Relaxed structures from a DFT study of interstitial O in amorphous In-Zn oxide (In:Zn = 1:5)

They can include metastable forms and reference structures, such as a clean host or a free molecule. Learned potentials proposed many of the starting structures, and made any amorphous part.

A periodic cell (In12O79Zn60, charge -1, net moment 1 μB), relaxed in HSE06:
151
Lattice="12.2446 0 0 0 12.2446 0 0 0 12.2446" pbc="T T T"
Zn 3.762 5.978 0.028
Zn 7.534 10.53 0.071
O 9.49 11.129 0.105
In 9.558 6.221 0.507
Zn 7.721 3.199 0.581
O 5.79 11.152 0.64
In 5.802 1.005 0.805
O 5.698 3.16 0.794
O 3.92 7.922 0.791
O 0.7 7.072 0.999
O 10.106 8.172 1.034
O 3.633 0.882 1.085
Zn 12.01 1.73 1.105
O 1.147 3.011 1.297
Zn 3.882 11.118 1.324
O 1.218 9.889 1.457
In 5.714 6.904 1.589
Zn 0.32 5.16 1.726
Zn 2.24 8.137 1.658
Zn 11.844 8.568 1.66
O 7.769 6.346 1.828
O 4.131 5.427 1.963
Zn 8.446 8.298 2.117
O 7.968 10.142 2.144
In 9.793 11.197 2.142
Zn 2.516 2.028 2.233
O 10.598 5.359 2.166
O 11.549 0.288 2.261
O 8.366 3.083 2.431
Zn 4.961 3.708 2.555
Zn 10.154 3.594 2.728
O 6.198 0.694 2.881
O 11.223 9.891 3.012
O 4.422 10.724 3.149
Zn 6.473 10.906 3.084
Zn 7.863 4.924 3.216
In 0.756 11.098 3.173
O 2.071 0.427 3.33
Zn 2.83 5.846 3.433
O 1.123 5.019 3.474
O 5.736 7.712 3.488
O 2.618 7.835 3.521
Zn 7.774 1.525 3.628
O 3.808 2.595 3.728
O 9.189 0.086 3.834
O 9.034 7.752 3.922
Zn 4.223 8.937 3.907
O 6.169 4.436 3.999
Zn 10.344 6.222 3.998
In 4.31 0.479 4.066
Zn 10.927 0.935 4.137
O 11.074 2.854 4.162
Zn 10.501 8.873 4.511
Zn 5.579 6.133 4.732
Zn 7.349 8.269 4.739
O 9.097 4.926 4.811
Zn 1.221 8.112 4.82
O 7.128 10.134 4.828
Zn 0.314 4.036 4.92
O 11.676 7.325 4.87
O 1.16 10.078 5.016
Zn 1.59 1.028 5.142
O 3.76 5.647 5.24
O 7.934 2.167 5.443
Zn 8.689 11.184 5.423
O 5.805 0.106 5.533
O 12.078 0.263 5.49
Zn 9.652 3.146 5.599
Zn 6.585 3.496 5.689
O 3.122 0.057 5.822
O 1.534 2.803 5.841
In 3.354 3.677 5.832
O 4.216 9.131 5.862
O 6.798 6.928 6.021
O 10.133 9.991 5.977
Zn 2.769 10.426 6.151
Zn 5.845 10.393 6.286
Zn 8.402 5.855 6.427
Zn 11.983 10.62 6.383
O 11.689 4.783 6.514
Zn 3.602 7.246 6.459
O 5.008 2.71 6.642
O 1.713 7.517 6.63
Zn 7.023 0.908 6.844
In 11.929 6.745 6.985
O 10.379 2.221 7.133
Zn 4.242 0.855 7.245
O 8.393 11.756 7.242
Zn 12.08 1.243 7.275
O 7.122 4.548 7.302
O 9.738 6.885 7.458
Zn 9.866 8.859 7.568
O 11.865 8.858 7.663
O 6.435 9.205 7.82
O 5.567 11.805 7.764
Zn 6.353 7.229 7.924
Zn 11.269 3.762 8.079
O 3.296 4.275 8.064
O 0.109 11.662 8.064
Zn 9.351 0.928 8.159
Zn 5.267 3.964 8.203
O 2.748 10.111 8.193
O 4.251 7.143 8.296
Zn 4.551 9.237 8.454
O 3 1.071 8.65
O 7.606 1.791 8.585
In 1.423 8.545 8.576
Zn 8.047 3.624 8.734
Zn 7.625 10.537 8.681
Zn 1.893 11.834 8.839
O 0.342 2.523 8.87
Zn 2.302 2.809 8.96
O 0.82 6.504 8.975
Zn 2.804 5.865 9.066
O 9.382 9.679 9.23
O 9.797 4.327 9.293
Zn 9.4 6.337 9.326
Zn 10.995 10.891 9.291
O 7.427 6.669 9.501
O 10.289 0.426 9.756
O 6.059 3.807 9.943
Zn 6.861 1.004 10.147
Zn 11.973 1.307 10.275
O 5.09 9.195 10.324
O 7.135 11.318 10.373
Zn 6.512 7.962 10.739
O 1.748 8.527 10.693
O 1.222 0.144 10.823
Zn 6.946 5.258 10.832
O 2.876 2.828 10.925
O 10.437 6.979 10.877
O 11.638 9.899 10.852
Zn 5.231 11.097 10.916
O 5.051 0.978 10.959
O 2.414 5.621 11.047
Zn 10.444 3.844 11.104
In 0.452 6.702 11.08
Zn 4.796 3.019 11.18
In 9.786 9.073 11.264
Zn 3.023 0.863 11.365
Zn 3.573 8.791 11.36
Zn 9.42 0.626 11.495
In 1.164 10.449 11.648
O 10.874 2.06 11.845
Zn 1.535 3.869 11.759
O 8.63 4.604 11.818
O 12.031 4.796 11.838
O 5.685 6.346 11.817
O 3.247 10.766 11.759
O 7.843 8.601 11.933
O 7.722 1.45 11.986

A periodic cell (In12O79Zn60, charge -1, net moment 1 μB), relaxed in HSE06:
151
Lattice="12.2446 0 0 0 12.2446 0 0 0 12.2446" pbc="T T T"
O 9.233 11.218 0.018
Zn 3.824 6.025 0.054
Zn 7.525 10.265 0.347
In 9.5 6.249 0.539
O 11.536 10.03 0.49
Zn 7.715 3.216 0.608
O 5.841 11.101 0.558
In 5.853 0.936 0.887
O 5.717 3.109 0.932
O 4.018 7.89 0.891
O 3.701 0.834 1.148
Zn 12.118 1.662 1.084
O 0.766 7.094 1.142
O 10.013 8.034 1.29
O 1.24 2.928 1.353
Zn 3.733 11.074 1.395
O 1.913 10.125 1.604
In 5.73 6.822 1.714
Zn 2.303 8.178 1.744
Zn 11.802 8.503 1.708
Zn 0.326 5.209 1.822
O 7.765 6.306 1.95
O 4.155 5.378 2.029
In 10.059 11.028 1.952
O 10.598 5.335 2.213
O 11.68 0.232 2.251
Zn 2.6 1.986 2.325
O 8.096 10.045 2.254
O 8.427 3.059 2.429
Zn 8.481 8.181 2.429
Zn 10.237 3.545 2.699
Zn 4.988 3.684 2.685
O 6.256 0.638 2.987
Zn 6.575 10.87 3.115
O 11.382 9.824 3.151
O 4.564 10.716 3.214
In 0.893 11.045 3.194
Zn 7.932 4.864 3.292
O 2.182 0.405 3.413
O 1.188 4.947 3.516
Zn 2.869 5.827 3.509
Zn 7.916 1.469 3.565
O 5.794 7.718 3.593
O 2.689 7.799 3.597
O 9.273 0.012 3.71
O 3.892 2.53 3.861
Zn 10.979 0.888 4.045
Zn 4.251 8.941 3.96
O 6.215 4.469 4.072
Zn 10.395 6.184 4.051
In 4.382 0.394 4.213
O 11.111 2.827 4.178
O 9.057 7.704 4.218
Zn 10.594 8.849 4.629
Zn 5.621 6.154 4.845
O 9.131 4.912 4.899
O 11.744 7.277 4.877
Zn 1.28 8.105 4.882
Zn 7.351 8.329 4.882
O 7.151 10.206 4.905
Zn 0.364 4 4.964
O 1.22 10.072 5.073
Zn 1.62 0.993 5.176
O 3.81 5.614 5.32
O 7.972 2.158 5.391
Zn 8.775 11.23 5.368
O 12.071 0.309 5.482
Zn 9.716 3.14 5.603
Zn 6.649 3.527 5.729
O 1.564 2.758 5.937
In 3.391 3.66 5.932
O 4.228 9.115 5.928
O 3.092 12.23 5.917
O 10.144 10.049 6.019
O 5.635 0.026 6.082
O 6.809 6.989 6.161
Zn 2.733 10.345 6.303
Zn 5.804 10.318 6.298
Zn 12.021 10.684 6.354
Zn 8.463 5.945 6.465
Zn 3.61 7.228 6.549
O 11.792 4.8 6.558
O 5.086 2.717 6.71
O 1.759 7.494 6.675
Zn 7.125 1.015 6.783
In 12.033 6.768 7.006
Zn 12.157 1.354 7.231
O 10.403 2.324 7.211
O 8.405 11.83 7.215
Zn 4.292 0.81 7.265
O 7.204 4.557 7.341
O 9.794 6.927 7.541
O 11.898 8.863 7.504
Zn 9.939 8.905 7.627
O 6.338 9.371 7.925
Zn 6.361 7.275 8.034
O 0.194 11.788 8.008
Zn 11.436 3.823 8.147
Zn 9.395 0.961 8.163
O 3.358 4.261 8.151
Zn 5.359 3.932 8.282
O 2.713 10.06 8.339
O 4.336 7.109 8.368
O 7.677 1.912 8.537
Zn 8.395 3.672 8.551
Zn 4.455 9.134 8.649
Zn 7.695 10.6 8.644
O 3.192 0.985 8.748
O 0.457 2.533 8.908
In 1.159 8.729 8.897
Zn 2.432 2.745 9.04
Zn 1.913 11.846 8.954
Zn 2.796 5.893 9.098
O 0.862 6.597 9.085
O 9.373 9.83 9.249
Zn 11.011 11.042 9.157
O 9.972 4.41 9.362
Zn 9.495 6.429 9.423
O 6.325 11.755 9.449
O 7.477 6.621 9.532
O 10.299 0.497 9.778
Zn 6.679 1.468 10.091
O 6.002 3.662 10.077
O 11.995 9.771 10.177
Zn 12.001 1.354 10.302
O 5.188 9.127 10.453
Zn 6.962 5.171 10.796
Zn 6.603 7.885 10.842
O 1.175 0.15 10.896
Zn 5.179 11.119 10.896
O 2.87 2.747 11.011
O 10.546 7.075 10.975
O 1.827 8.464 10.985
O 5.08 1.033 11.079
O 2.474 5.555 11.112
Zn 10.508 3.882 11.198
In 0.541 6.689 11.219
In 10.08 9.23 11.328
Zn 4.714 3.076 11.426
Zn 9.393 0.73 11.509
Zn 3.014 0.779 11.457
Zn 3.644 8.87 11.516
O 3.278 10.874 11.61
O 8.659 4.607 11.838
O 8.067 8.62 11.775
In 1.079 10.428 11.756
O 7.67 1.522 11.888
O 10.895 2.077 11.898
Zn 1.587 3.848 11.871
O 5.781 6.279 11.897
O 12.094 4.801 11.964

A periodic cell (In12O79Zn60, charge -1, net moment 1 μB), relaxed in r2SCAN:
151
Lattice="12.2446 0 0 0 12.2446 0 0 0 12.2446" pbc="T T T"
O 9.431 11.177 0.028
Zn 3.81 5.989 0.068
Zn 7.545 10.495 0.077
O 11.711 9.77 0.242
Zn 7.709 3.232 0.641
In 9.563 6.187 0.558
O 5.819 11.112 0.759
In 5.8 0.986 0.907
O 5.71 3.158 0.895
O 3.993 7.9 0.9
Zn 12.081 1.727 1.139
O 0.805 7.018 1.143
O 3.643 0.863 1.155
O 10.037 8.035 1.231
O 1.197 3.031 1.367
Zn 3.744 11.09 1.411
O 1.921 10.142 1.592
In 5.739 6.863 1.694
Zn 11.834 8.431 1.672
Zn 0.396 5.091 1.831
Zn 2.289 8.187 1.751
O 7.783 6.303 1.926
O 4.143 5.399 2.022
In 9.946 11.096 2.047
O 10.664 5.318 2.227
O 8.064 10.098 2.161
O 11.635 0.253 2.252
Zn 2.573 2.045 2.31
Zn 8.435 8.239 2.278
O 8.41 3.078 2.473
Zn 10.221 3.546 2.728
Zn 4.978 3.705 2.653
O 6.208 0.688 3.028
O 11.385 9.819 3.017
Zn 6.493 10.866 2.97
In 0.888 11.075 3.177
Zn 7.914 4.898 3.302
O 4.495 10.734 3.259
O 2.133 0.471 3.405
Zn 2.876 5.844 3.498
Zn 7.869 1.495 3.599
O 1.209 4.94 3.582
O 5.78 7.726 3.591
O 2.67 7.81 3.608
O 9.242 0.04 3.769
O 3.852 2.589 3.854
Zn 10.384 6.201 4.042
Zn 4.242 8.946 3.962
Zn 10.953 0.908 4.093
O 6.195 4.473 4.067
O 9.068 7.742 4.08
In 4.367 0.429 4.221
O 11.107 2.834 4.205
Zn 10.587 8.876 4.539
Zn 7.381 8.338 4.813
O 7.117 10.217 4.82
O 9.126 4.928 4.898
Zn 5.625 6.166 4.855
O 11.727 7.301 4.896
Zn 1.266 8.108 4.889
Zn 0.331 4.012 5.003
O 1.198 10.075 5.057
Zn 1.58 1.023 5.168
O 3.802 5.651 5.316
O 7.956 2.162 5.43
Zn 8.71 11.214 5.4
O 12.057 0.275 5.491
Zn 9.692 3.164 5.639
Zn 6.613 3.523 5.726
O 3.062 0.024 5.909
In 3.349 3.674 5.875
O 4.215 9.114 5.931
O 1.51 2.752 5.989
O 10.131 10.031 5.968
O 5.62 0.015 6.127
O 6.845 7.009 6.128
Zn 5.828 10.298 6.269
Zn 2.744 10.379 6.257
Zn 12.01 10.669 6.366
Zn 8.442 5.897 6.5
Zn 3.605 7.234 6.538
O 11.72 4.78 6.578
O 5.044 2.731 6.687
O 1.743 7.553 6.72
Zn 7.122 0.997 6.803
In 11.996 6.755 7.029
Zn 4.272 0.862 7.246
Zn 12.171 1.355 7.236
O 10.405 2.257 7.181
O 7.164 4.554 7.336
O 8.371 11.77 7.264
O 9.787 6.918 7.523
Zn 9.905 8.893 7.576
O 11.879 8.907 7.551
O 6.35 9.364 7.897
Zn 6.371 7.3 8.006
O 0.179 11.778 8.027
O 3.314 4.281 8.117
Zn 9.369 0.953 8.164
Zn 11.318 3.784 8.158
Zn 5.292 3.989 8.25
O 2.748 10.109 8.297
O 4.324 7.116 8.356
O 7.608 1.805 8.599
Zn 4.474 9.159 8.602
O 3.191 1.016 8.742
Zn 7.693 10.535 8.749
Zn 8.101 3.645 8.765
In 1.271 8.672 8.799
O 0.425 2.544 8.911
Zn 1.925 11.865 8.92
Zn 2.397 2.773 9.015
Zn 2.805 5.895 9.104
O 0.837 6.564 9.059
Zn 10.983 11.04 9.158
O 9.839 4.353 9.349
O 9.451 9.756 9.252
Zn 9.475 6.391 9.398
O 7.486 6.674 9.518
O 10.31 0.5 9.776
O 6.077 3.799 9.993
O 12.025 9.773 10.13
Zn 6.885 1.097 10.226
Zn 12.022 1.349 10.314
O 7.067 11.386 10.338
O 5.177 9.139 10.41
Zn 6.981 5.254 10.845
Zn 6.607 7.938 10.817
O 1.233 0.161 10.856
O 10.528 7.029 10.943
O 1.874 8.457 10.898
O 2.9 2.788 10.976
Zn 5.248 11.097 10.981
O 5.107 1.038 11.061
O 2.471 5.579 11.091
Zn 10.488 3.852 11.152
In 0.533 6.694 11.2
Zn 4.811 3.048 11.27
In 10.008 9.146 11.322
Zn 3.078 0.818 11.419
Zn 9.438 0.705 11.531
Zn 3.68 8.808 11.493
O 3.354 10.862 11.613
In 1.238 10.445 11.704
Zn 1.573 3.851 11.796
O 8.653 4.587 11.844
O 10.918 2.073 11.893
O 12.074 4.778 11.895
O 5.755 6.331 11.883
O 8.001 8.649 11.852
O 7.741 1.482 12.05

A periodic cell (In12O79Zn60, charge -1, net moment 1 μB), relaxed in HSE06:
151
Lattice="12.2446 0 0 0 12.2446 0 0 0 12.2446" pbc="T T T"
Zn 3.807 6.001 0.08
Zn 7.559 10.519 0.086
O 9.447 11.18 0.064
O 11.715 9.786 0.157
Zn 7.715 3.22 0.642
In 9.561 6.184 0.56
O 5.827 11.127 0.768
In 5.793 0.986 0.909
O 5.713 3.145 0.894
O 3.998 7.901 0.905
O 3.645 0.862 1.149
Zn 12.096 1.707 1.125
O 0.804 7.048 1.117
O 10.037 8.037 1.191
O 1.206 3.01 1.359
Zn 3.735 11.102 1.42
Zn 11.826 8.46 1.627
O 1.894 10.141 1.587
In 5.735 6.854 1.697
Zn 0.377 5.129 1.817
Zn 2.294 8.193 1.753
O 7.775 6.314 1.917
O 4.151 5.401 2.029
In 9.926 11.12 2.078
O 10.647 5.333 2.226
Zn 8.445 8.253 2.245
O 8.068 10.112 2.176
O 11.629 0.255 2.261
Zn 2.576 2.032 2.316
O 8.409 3.086 2.477
Zn 4.988 3.703 2.656
Zn 10.207 3.574 2.762
O 6.205 0.693 3.025
O 11.379 9.833 2.986
Zn 6.491 10.875 2.974
In 0.881 11.076 3.172
Zn 7.906 4.908 3.296
O 4.488 10.742 3.261
O 2.122 0.458 3.401
Zn 2.869 5.847 3.502
Zn 7.867 1.498 3.601
O 1.191 4.963 3.558
O 5.781 7.728 3.577
O 2.664 7.815 3.608
O 9.247 0.05 3.787
O 3.866 2.573 3.846
Zn 10.372 6.223 4.043
Zn 4.244 8.945 3.959
Zn 10.968 0.913 4.098
O 6.196 4.482 4.071
O 9.07 7.763 4.052
In 4.372 0.43 4.218
O 11.102 2.839 4.215
Zn 10.594 8.886 4.521
Zn 5.626 6.176 4.848
Zn 7.384 8.334 4.797
O 7.117 10.213 4.825
O 9.127 4.933 4.89
O 11.721 7.311 4.902
Zn 1.262 8.113 4.895
Zn 0.341 4.021 4.997
O 1.184 10.082 5.046
Zn 1.588 1.034 5.168
O 3.805 5.652 5.316
O 7.951 2.163 5.431
Zn 8.713 11.199 5.413
O 12.068 0.293 5.505
Zn 9.686 3.157 5.638
Zn 6.62 3.528 5.727
O 3.07 0.024 5.892
O 1.553 2.782 5.945
In 3.371 3.687 5.879
O 4.208 9.117 5.923
O 10.142 10.02 5.97
O 5.618 0.021 6.12
O 6.849 7.013 6.124
Zn 2.739 10.381 6.244
Zn 5.825 10.304 6.265
Zn 12.007 10.668 6.37
Zn 8.441 5.899 6.497
Zn 3.597 7.24 6.539
O 11.74 4.791 6.585
O 5.045 2.741 6.683
O 1.736 7.543 6.72
Zn 7.127 0.989 6.801
In 11.993 6.76 7.024
Zn 4.264 0.875 7.228
O 10.383 2.258 7.195
Zn 12.123 1.318 7.257
O 7.172 4.554 7.337
O 8.373 11.768 7.271
O 9.792 6.907 7.524
Zn 9.919 8.881 7.582
O 11.89 8.893 7.572
O 6.337 9.374 7.896
Zn 6.371 7.315 8.001
O 0.163 11.75 8.039
O 3.321 4.275 8.123
Zn 9.353 0.953 8.191
Zn 11.32 3.779 8.15
Zn 5.299 3.987 8.253
O 2.735 10.095 8.289
O 4.321 7.117 8.352
O 7.593 1.801 8.606
Zn 4.47 9.153 8.605
O 3.188 1.003 8.73
Zn 8.102 3.636 8.763
In 1.283 8.65 8.789
Zn 7.692 10.529 8.757
O 0.42 2.523 8.897
Zn 1.919 11.856 8.905
Zn 2.394 2.758 9.009
Zn 2.807 5.883 9.112
O 0.844 6.561 9.066
Zn 10.97 11.01 9.181
O 9.436 9.722 9.26
O 9.841 4.343 9.354
Zn 9.47 6.377 9.397
O 7.478 6.681 9.523
O 10.305 0.479 9.786
O 6.082 3.804 9.997
Zn 6.893 1.085 10.242
O 12.008 9.726 10.176
Zn 12.022 1.324 10.302
O 5.178 9.145 10.408
O 7.079 11.381 10.351
O 1.24 0.138 10.85
Zn 6.604 7.941 10.826
Zn 6.973 5.264 10.851
O 10.52 7.015 10.946
O 1.894 8.455 10.873
O 2.902 2.787 10.967
Zn 5.26 11.094 11
O 5.109 1.028 11.065
O 2.471 5.578 11.104
Zn 10.498 3.86 11.16
In 0.537 6.696 11.192
Zn 4.819 3.029 11.262
In 9.974 9.12 11.322
Zn 3.079 0.821 11.416
Zn 9.455 0.699 11.55
Zn 3.692 8.809 11.499
O 3.361 10.853 11.632
In 1.27 10.434 11.688
Zn 1.588 3.852 11.816
O 10.936 2.072 11.883
O 8.654 4.593 11.854
O 12.082 4.794 11.91
O 5.751 6.337 11.895
O 7.984 8.663 11.871
O 7.747 1.473 12.059

A periodic cell (In12O79Zn60, charge -2), relaxed in r2SCAN:
151
Lattice="12.2446 0 0 0 12.2446 0 0 0 12.2446" pbc="T T T"
Zn 3.83 6.013 0.045
Zn 7.545 10.464 0.067
In 9.54 6.229 0.547
O 11.595 9.966 0.504
Zn 7.698 3.251 0.629
O 5.82 11.101 0.736
In 5.809 0.979 0.891
O 5.704 3.157 0.892
O 3.999 7.903 0.898
Zn 12.101 1.717 1.115
O 3.655 0.859 1.158
O 0.785 7.027 1.171
O 10.056 8.011 1.304
O 1.214 3.02 1.361
Zn 3.735 11.085 1.405
O 1.935 10.137 1.617
In 5.736 6.867 1.706
Zn 2.288 8.182 1.746
Zn 11.841 8.464 1.744
Zn 0.385 5.103 1.838
O 7.776 6.308 1.941
In 10.059 11.019 1.943
O 4.147 5.398 2.015
O 8.101 10.093 2.139
O 11.672 0.255 2.241
O 10.649 5.297 2.207
Zn 2.579 2.034 2.315
Zn 8.45 8.242 2.33
O 8.41 3.069 2.455
Zn 10.229 3.519 2.696
Zn 4.976 3.704 2.651
O 6.215 0.68 3.011
Zn 6.528 10.861 2.951
O 11.394 9.82 3.155
O 4.522 10.723 3.245
In 0.892 11.063 3.204
Zn 7.924 4.883 3.295
O 2.163 0.453 3.407
Zn 2.88 5.84 3.5
Zn 7.894 1.466 3.572
O 1.221 4.915 3.575
O 5.775 7.726 3.605
O 2.681 7.801 3.6
O 9.251 0.014 3.717
O 3.86 2.581 3.856
Zn 10.378 6.186 4.015
Zn 4.234 8.951 3.968
Zn 10.946 0.887 4.053
O 6.203 4.464 4.06
O 9.051 7.719 4.13
In 4.374 0.409 4.213
O 11.106 2.821 4.187
Zn 10.574 8.843 4.611
Zn 7.364 8.344 4.835
O 7.118 10.222 4.816
O 9.125 4.916 4.897
Zn 5.639 6.154 4.854
O 11.728 7.264 4.869
Zn 1.264 8.094 4.879
Zn 0.326 3.999 4.994
O 1.238 10.058 5.074
Zn 1.589 1.001 5.167
O 3.821 5.629 5.305
O 12.062 0.259 5.446
O 7.956 2.153 5.405
Zn 8.728 11.223 5.366
Zn 9.695 3.149 5.618
Zn 6.618 3.516 5.721
O 3.069 0.007 5.913
In 3.346 3.665 5.871
O 4.222 9.112 5.938
O 1.509 2.734 5.982
O 10.12 10.046 5.997
O 5.618 0.016 6.121
O 6.845 7 6.137
Zn 5.833 10.301 6.274
Zn 2.742 10.363 6.299
Zn 12.017 10.664 6.345
Zn 8.457 5.901 6.495
Zn 3.62 7.226 6.533
O 11.721 4.763 6.574
O 5.044 2.73 6.69
O 1.76 7.451 6.655
Zn 7.12 1.001 6.788
In 12.027 6.738 7.011
Zn 4.266 0.856 7.246
Zn 12.182 1.357 7.211
O 10.41 2.249 7.164
O 8.36 11.777 7.24
O 7.167 4.551 7.329
O 9.8 6.908 7.527
O 11.907 8.866 7.465
Zn 9.939 8.889 7.592
O 6.332 9.361 7.904
Zn 6.377 7.301 8.013
O 0.206 11.797 7.987
Zn 9.367 0.945 8.144
O 3.305 4.282 8.113
Zn 11.305 3.779 8.155
Zn 5.287 4.001 8.243
O 2.723 10.076 8.328
O 4.34 7.097 8.352
O 7.607 1.815 8.586
Zn 4.457 9.134 8.62
O 3.181 1.005 8.74
Zn 7.704 10.527 8.734
Zn 8.106 3.652 8.762
O 0.426 2.563 8.908
In 1.158 8.742 8.889
Zn 2.397 2.769 9.015
Zn 1.911 11.854 8.957
Zn 2.786 5.916 9.078
O 0.847 6.602 9.072
Zn 10.997 11.062 9.132
O 9.454 9.767 9.235
O 9.84 4.365 9.353
Zn 9.491 6.424 9.41
O 7.496 6.682 9.519
O 10.312 0.532 9.758
O 6.065 3.814 9.989
Zn 6.864 1.089 10.199
O 12.037 9.833 10.156
Zn 12.016 1.37 10.306
O 7.012 11.384 10.291
O 5.156 9.114 10.433
Zn 6.98 5.266 10.833
Zn 6.636 7.965 10.827
O 1.207 0.186 10.886
O 2.901 2.782 10.973
O 10.555 7.06 10.955
O 1.819 8.461 10.99
Zn 5.215 11.09 10.972
O 5.094 1.042 11.056
O 2.483 5.579 11.087
Zn 10.489 3.873 11.16
In 0.54 6.686 11.224
Zn 4.809 3.046 11.267
In 10.114 9.226 11.322
Zn 3.063 0.806 11.431
Zn 9.423 0.747 11.506
Zn 3.634 8.845 11.508
O 3.305 10.873 11.606
Zn 1.589 3.852 11.803
O 8.652 4.611 11.842
O 8.084 8.644 11.814
In 1.105 10.457 11.76
O 10.908 2.094 11.898
O 12.09 4.773 11.899
O 5.778 6.347 11.891
O 7.72 1.517 12.011
O 9.362 11.226 12.215

A periodic cell (In12O79Zn60, charge -2), relaxed in HSE06:
151
Lattice="12.2446 0 0 0 12.2446 0 0 0 12.2446" pbc="T T T"
Zn 3.829 6.029 0.052
Zn 7.561 10.489 0.066
In 9.539 6.223 0.549
O 11.591 9.975 0.494
Zn 7.7 3.24 0.627
O 5.827 11.111 0.739
In 5.802 0.976 0.891
O 5.705 3.143 0.891
O 4.005 7.904 0.901
Zn 12.117 1.694 1.095
O 3.659 0.858 1.157
O 0.785 7.043 1.16
O 10.057 8.004 1.277
O 1.222 2.998 1.354
Zn 3.728 11.095 1.411
O 1.924 10.134 1.617
In 5.729 6.855 1.71
Zn 2.294 8.183 1.744
Zn 11.833 8.477 1.724
Zn 0.37 5.134 1.833
O 7.767 6.319 1.932
O 4.154 5.398 2.021
In 10.062 11.031 1.952
O 8.114 10.111 2.143
O 11.676 0.251 2.245
O 10.635 5.306 2.206
Zn 2.582 2.022 2.322
Zn 8.457 8.255 2.298
O 8.409 3.075 2.454
Zn 10.215 3.541 2.726
Zn 4.985 3.7 2.654
O 6.215 0.684 3.005
Zn 6.533 10.872 2.952
O 11.394 9.831 3.145
O 4.522 10.73 3.247
In 0.895 11.057 3.197
Zn 7.917 4.891 3.286
O 2.156 0.438 3.405
Zn 2.876 5.843 3.506
Zn 7.898 1.461 3.568
O 1.211 4.928 3.557
O 5.776 7.725 3.592
O 2.677 7.805 3.598
O 9.263 0.019 3.725
O 3.875 2.563 3.85
Zn 10.363 6.208 4.013
Zn 4.236 8.952 3.965
Zn 10.965 0.884 4.053
O 6.206 4.47 4.062
O 9.048 7.739 4.104
In 4.379 0.407 4.21
O 11.102 2.821 4.193
Zn 10.574 8.852 4.6
Zn 5.643 6.161 4.848
Zn 7.364 8.34 4.821
O 7.12 10.219 4.819
O 9.125 4.92 4.888
O 11.716 7.272 4.87
Zn 1.257 8.098 4.877
Zn 0.336 4.003 4.991
O 1.226 10.065 5.068
Zn 1.6 1.008 5.165
O 3.831 5.624 5.303
O 7.951 2.15 5.402
Zn 8.734 11.211 5.37
O 12.07 0.284 5.467
Zn 9.688 3.142 5.612
Zn 6.625 3.518 5.72
O 3.076 0.001 5.897
O 1.55 2.758 5.943
In 3.366 3.677 5.875
O 4.217 9.115 5.932
O 10.13 10.04 6.003
O 5.612 0.021 6.113
O 6.851 7.004 6.135
Zn 5.832 10.307 6.27
Zn 2.737 10.36 6.293
Zn 12.017 10.667 6.346
Zn 8.46 5.903 6.495
Zn 3.61 7.231 6.532
O 11.736 4.77 6.58
O 1.752 7.41 6.628
O 5.046 2.738 6.686
Zn 7.12 0.992 6.782
In 12.032 6.739 7.002
Zn 4.253 0.867 7.227
Zn 12.139 1.332 7.228
O 10.388 2.256 7.175
O 8.359 11.776 7.241
O 7.176 4.551 7.326
O 9.809 6.9 7.533
O 11.924 8.849 7.468
Zn 9.961 8.879 7.599
O 6.321 9.371 7.906
Zn 6.377 7.318 8.008
O 0.192 11.778 7.998
Zn 11.302 3.778 8.149
O 3.31 4.277 8.118
Zn 9.344 0.951 8.16
Zn 5.292 3.999 8.245
O 4.338 7.097 8.344
O 2.704 10.055 8.327
O 7.587 1.812 8.588
Zn 4.449 9.125 8.625
O 3.172 0.991 8.727
Zn 7.708 10.522 8.742
Zn 8.103 3.644 8.761
O 0.419 2.546 8.893
In 1.142 8.742 8.909
Zn 2.394 2.755 9.012
Zn 1.905 11.841 8.956
Zn 2.785 5.911 9.08
O 0.858 6.616 9.08
O 9.455 9.747 9.243
Zn 10.989 11.049 9.154
O 9.838 4.357 9.359
Zn 9.488 6.417 9.415
O 7.489 6.691 9.524
O 10.305 0.523 9.757
O 6.067 3.821 9.992
Zn 6.866 1.074 10.21
O 12.035 9.819 10.168
Zn 12.014 1.354 10.295
O 7.02 11.376 10.301
O 5.149 9.117 10.435
Zn 6.969 5.28 10.837
Zn 6.636 7.974 10.84
O 1.2 0.169 10.892
O 2.901 2.777 10.966
O 10.557 7.055 10.961
O 1.815 8.46 10.997
Zn 5.22 11.085 10.99
O 5.092 1.03 11.059
O 2.484 5.578 11.098
Zn 10.496 3.881 11.167
In 0.545 6.684 11.224
Zn 4.815 3.024 11.259
In 10.11 9.215 11.335
Zn 3.057 0.804 11.436
Zn 9.434 0.749 11.515
Zn 3.63 8.859 11.518
O 3.294 10.871 11.617
Zn 1.605 3.852 11.822
O 8.085 8.663 11.819
In 1.102 10.447 11.762
O 10.921 2.094 11.888
O 8.652 4.618 11.85
O 12.097 4.784 11.908
O 5.776 6.356 11.902
O 7.72 1.51 12.013
O 9.381 11.236 12.234
